Relaxed surfaces of Be4TeO7 (F-43m)

Miller indices refer to the conventional cell with roughly a = 7.6 Å. A slab's termination, or an adsorbate's site, needn't be the most stable one. Unless it was free, the lattice is the bulk crystal's, which may come from another functional.

A (110) slab with H2O added as an adsorbate (12 Be, 2 H, 22 O and 3 Te atoms), relaxed in r2SCAN with the first 21 atoms held:
39
Lattice="5.3612 0 0 0 7.5818 0 0 0 22.3375" pbc="T T F"
O 1.343 0.076 5.847
O 4.018 0.076 5.847
Be 2.681 0.663 6.143
Te 0 7.496 7.107
O 2.681 1.927 7.239
O 0 2.006 7.191
O 0 5.659 7.226
Be 1.321 2.648 7.553
Be 4.04 2.648 7.553
Be 0 4.852 8.539
O 1.335 0.068 8.594
O 4.026 0.068 8.594
Be 2.681 0.922 8.595
O 1.327 3.829 8.554
O 4.034 3.829 8.554
O 2.681 1.939 9.919
Te 2.681 3.879 9.919
O 0 5.718 9.919
O 2.681 5.769 9.919
Be 1.279 6.705 9.919
Be 4.082 6.705 9.919
O 1.347 0.063 11.238
Be 2.663 0.966 11.245
O 4.028 0.065 11.256
O 1.338 3.831 11.275
O 4.048 3.834 11.286
Be 0.021 4.834 11.27
Be 4.075 2.627 12.255
O 2.723 1.916 12.603
O 0.041 2.004 12.648
Be 1.394 2.861 12.588
O 0.061 5.68 12.608
Te 0.031 7.561 12.704
H 0.959 4.819 13.501
Be 2.726 0.649 13.654
O 1.45 3.977 13.826
O 1.386 0.061 13.977
O 4.06 0.059 13.994
H 1.102 3.75 14.692

A (110) slab (12 Be, 21 O and 3 Te atoms), relaxed in r2SCAN with the first 21 atoms held:
36
Lattice="5.3612 0 0 0 7.5818 0 0 0 22.3375" pbc="T T F"
O 1.343 0.076 5.847
O 4.018 0.076 5.847
Be 2.681 0.663 6.143
Te 0 7.496 7.107
O 2.681 1.927 7.239
O 0 2.006 7.191
O 0 5.659 7.226
Be 1.321 2.648 7.553
Be 4.04 2.648 7.553
Be 0 4.852 8.539
O 1.335 0.068 8.594
O 4.026 0.068 8.594
Be 2.681 0.922 8.595
O 1.327 3.829 8.554
O 4.034 3.829 8.554
O 2.681 1.939 9.919
Te 2.681 3.879 9.919
O 0 5.718 9.919
O 2.681 5.769 9.919
Be 1.279 6.705 9.919
Be 4.082 6.705 9.919
O 1.334 0.069 11.244
O 4.027 0.069 11.244
Be 2.681 0.922 11.243
O 1.327 3.829 11.284
O 4.035 3.829 11.283
Be 0 4.852 11.299
Be 1.322 2.648 12.284
Be 4.04 2.648 12.284
O 2.681 1.928 12.599
O 0.001 2.006 12.645
O 5.36 5.658 12.612
Te 0 7.496 12.732
Be 2.681 0.665 13.694
O 1.344 0.075 13.991
O 4.018 0.077 13.992

A (110) slab with H2O added as an adsorbate (12 Be, 2 H, 22 O and 3 Te atoms), relaxed in HSE06+D4 with the first 21 atoms held:
39
Lattice="5.3612 0 0 0 7.5818 0 0 0 22.3375" pbc="T T F"
O 1.343 0.076 5.847
O 4.018 0.076 5.847
Be 2.681 0.663 6.143
Te 0 7.496 7.107
O 2.681 1.927 7.239
O 0 2.006 7.191
O 0 5.659 7.226
Be 1.321 2.648 7.553
Be 4.04 2.648 7.553
Be 0 4.852 8.539
O 1.335 0.068 8.594
O 4.026 0.068 8.594
Be 2.681 0.922 8.595
O 1.327 3.829 8.554
O 4.034 3.829 8.554
O 2.681 1.939 9.919
Te 2.681 3.879 9.919
O 0 5.718 9.919
O 2.681 5.769 9.919
Be 1.279 6.705 9.919
Be 4.082 6.705 9.919
O 1.347 0.064 11.225
O 4.029 0.068 11.242
Be 2.662 0.961 11.228
O 1.336 3.83 11.256
O 4.046 3.834 11.271
Be 0.019 4.831 11.257
Be 4.076 2.614 12.219
O 2.722 1.916 12.575
O 0.04 1.99 12.601
Be 1.388 2.851 12.556
O 0.063 5.69 12.58
Te 0.031 7.563 12.67
H 0.952 4.811 13.471
Be 2.726 0.649 13.616
O 1.43 3.966 13.792
O 1.384 0.071 13.935
O 4.061 0.066 13.951
H 1.082 3.736 14.654
